Relaxed structures: P-4m2 AlGaAs2(001) [zincblende (100)] on P4/nmm BiOF(001)

4 cells of AlGaAs2(001) on 5 of BiOF(001), with [010] along [120]; the film is strained by +4.3% and +4.3% in the plane and −4.2% along its normal. The learned potential PET-MAD placed the film on the substrate, for up to three pairs of terminations. DFT then relaxed up to 6 Å on each side of the interface, with the rest of the substrate held and the rest of the film rigid, and the same atoms of each slab alone.

The interface (16 Al, 32 As, 30 Bi, 30 F, 16 Ga and 30 O atoms), relaxed in r2SCAN+rVV10:
154
Lattice="3.7289 7.4578 0 -7.4578 3.7289 0 0 0 51.84" pbc="T T F"
F -5.457 3.902 6.739
F -1.728 3.902 6.739
F -5.457 7.631 6.739
F -1.728 7.631 6.739
F 2.001 7.631 6.739
Bi -0.102 1.746 7.563
Bi -3.831 5.475 7.563
Bi -0.102 5.475 7.563
Bi -3.831 9.204 7.563
Bi -0.102 9.204 7.563
O -1.885 1.847 8.872
O -3.744 3.707 8.871
O -0.016 3.707 8.871
O -5.613 5.576 8.872
O -1.885 5.576 8.872
O 1.844 5.576 8.872
O -3.744 7.436 8.871
O -0.016 7.436 8.871
O 3.713 7.435 8.871
O -1.885 9.305 8.872
Bi -5.639 3.669 10.159
Bi -1.91 3.669 10.159
Bi 1.819 3.669 10.159
Bi -1.91 7.398 10.159
Bi 1.819 7.398 10.159
F -3.68 1.938 11.033
F 0.049 1.938 11.033
F -3.68 5.666 11.033
F 0.049 5.666 11.033
F -3.68 9.395 11.033
F -5.593 3.729 12.913
F -1.864 3.729 12.913
F 1.864 3.729 12.913
F -1.864 7.458 12.913
F 1.864 7.458 12.913
Bi -3.729 1.864 13.763
Bi 0 1.864 13.763
Bi -3.729 5.593 13.763
Bi 0 5.593 13.763
Bi -3.729 9.322 13.763
O 0 0 15.06
O -1.864 1.864 15.06
O -3.729 3.729 15.06
O 0 3.729 15.06
O -5.593 5.593 15.06
O -1.864 5.593 15.06
O 1.864 5.593 15.06
O -3.729 7.458 15.06
O 0 7.458 15.06
O -1.864 9.322 15.06
Bi -5.593 3.729 16.357
Bi -1.864 3.729 16.357
Bi 1.864 3.729 16.357
Bi -1.864 7.458 16.357
Bi 1.864 7.458 16.357
F -3.729 1.864 17.207
F 0 1.864 17.207
F -3.729 5.593 17.207
F 0 5.593 17.207
F -3.729 9.322 17.207
F 1.748 3.516 19.066
F -1.863 3.611 19.114
F -5.611 3.728 19.125
F -1.688 7.568 19.053
F 1.779 7.654 19.098
Bi -0.064 5.611 19.91
Bi -3.669 9.345 19.943
Bi -3.675 1.857 19.969
Bi -0.018 1.894 19.976
Bi -3.853 5.519 19.983
O 1.866 5.648 21.097
O -3.753 7.429 21.097
O -0.027 3.759 21.215
O -1.911 5.564 21.185
O -0.007 7.447 21.217
O -1.844 9.31 21.227
O -5.642 5.563 21.325
O 3.713 7.454 21.284
O -1.869 1.877 21.424
O -3.756 3.738 21.413
Bi 1.861 3.873 22.543
Bi 1.8 7.354 22.53
Bi -1.928 7.455 22.478
Bi -5.664 3.697 22.593
Bi -1.782 3.79 22.583
F 0.136 5.578 23.153
F -3.618 9.171 23.157
F -0.208 8.694 23.544
F 0.085 2.545 23.609
F -4.774 5.636 23.989
Ga -6.209 6.12 25.37
Ga -0.583 8.386 25.62
As 2.09 4.575 25.827
As -1.705 6.316 25.799
As 0.128 0.412 25.949
As -3.305 2.979 26.01
Al -1.572 1.674 27.345
Al 0.217 5.411 27.254
Al -3.532 7.322 27.256
Al -5.362 3.561 27.39
As -0.688 3.573 28.676
As -4.429 5.464 28.68
As 1.147 7.27 28.662
As -2.564 9.126 28.69
Ga -2.567 4.499 30.043
Ga 3.025 6.357 30.045
Ga 1.169 2.647 30.056
Ga -0.698 8.21 30.056
As 0.234 0.766 31.419
As -3.495 2.631 31.419
As 2.099 4.495 31.419
As -1.63 6.36 31.419
Al -1.63 1.697 32.77
Al -5.359 3.561 32.77
Al 0.234 5.426 32.77
Al -3.495 7.29 32.77
As -0.696 3.561 34.119
As -4.425 5.425 34.119
As 1.169 7.29 34.119
As -2.56 9.154 34.119
Ga 1.169 2.628 35.487
Ga -2.56 4.493 35.487
Ga 3.033 6.357 35.487
Ga -0.696 8.222 35.487
As 0.234 0.766 36.852
As -3.495 2.631 36.852
As 2.099 4.495 36.852
As -1.63 6.36 36.852
Al -1.63 1.697 38.202
Al -5.359 3.561 38.202
Al 0.234 5.426 38.202
Al -3.495 7.29 38.202
As -0.696 3.561 39.551
As -4.425 5.425 39.551
As 1.169 7.29 39.551
As -2.56 9.154 39.551
Ga 1.169 2.628 40.919
Ga -2.56 4.493 40.919
Ga 3.033 6.357 40.919
Ga -0.696 8.222 40.919
As 0.238 0.767 42.276
As -3.493 2.627 42.277
As 2.1 4.492 42.277
As -1.627 6.361 42.276
Al -1.628 1.696 43.648
Al -5.356 3.561 43.648
Al 0.237 5.426 43.648
Al -3.492 7.289 43.648
As -0.505 3.466 45.08
Ga -2.559 4.489 45.112
As -4.611 5.518 45.08
Ga 3.034 6.354 45.112
As 0.982 7.382 45.08
As -2.37 9.059 45.08

The strained slab of P-4m2 AlGaAs2(001) [zincblende (100)] alone (16 Al, 32 As and 16 Ga atoms), relaxed in r2SCAN+rVV10:
64
Lattice="3.7289 7.4578 0 -7.4578 3.7289 0 0 0 33.6" pbc="T T F"
Ga 1.136 2.647 7.109
Ga -0.728 8.241 7.109
As 0.107 0.59 7.165
As -3.429 2.84 7.165
As 2.164 4.704 7.165
As -1.757 6.184 7.167
Al -1.661 1.715 8.618
Al -5.39 3.579 8.619
Al 0.204 5.443 8.619
Al -3.526 7.308 8.619
As -0.733 3.581 9.996
As -4.452 5.44 9.996
As 1.142 7.305 9.996
As -2.597 9.175 9.996
Ga 1.137 2.647 11.359
Ga -2.592 4.511 11.366
Ga 3.002 6.375 11.365
Ga -0.727 8.24 11.359
As 0.205 0.782 12.731
As -3.524 2.646 12.731
As 2.07 4.511 12.731
As -1.659 6.375 12.731
Al -1.659 1.712 14.082
Al -5.388 3.577 14.082
Al 0.205 5.441 14.082
Al -3.524 7.306 14.082
As -0.725 3.576 15.431
As -4.454 5.441 15.431
As 1.14 7.305 15.431
As -2.589 9.17 15.431
Ga 1.139 2.644 16.798
Ga -2.589 4.508 16.798
Ga 3.004 6.373 16.798
Ga -0.725 8.237 16.798
As 0.205 0.782 18.163
As -3.524 2.646 18.163
As 2.07 4.511 18.163
As -1.659 6.375 18.163
Al -1.659 1.712 19.514
Al -5.388 3.577 19.514
Al 0.205 5.441 19.514
Al -3.524 7.306 19.514
As -0.725 3.576 20.863
As -4.454 5.441 20.863
As 1.14 7.305 20.863
As -2.589 9.17 20.863
Ga 1.139 2.644 22.23
Ga -2.589 4.508 22.23
Ga 3.004 6.373 22.23
Ga -0.725 8.237 22.23
As 0.208 0.783 23.588
As -3.522 2.643 23.588
As 2.071 4.507 23.588
As -1.656 6.376 23.588
Al -1.657 1.711 24.96
Al -5.386 3.577 24.959
Al 0.208 5.441 24.959
Al -3.521 7.304 24.96
As -0.534 3.481 26.392
Ga -2.588 4.505 26.424
As -4.64 5.533 26.392
Ga 3.005 6.369 26.424
As 0.953 7.398 26.392
As -2.399 9.075 26.392
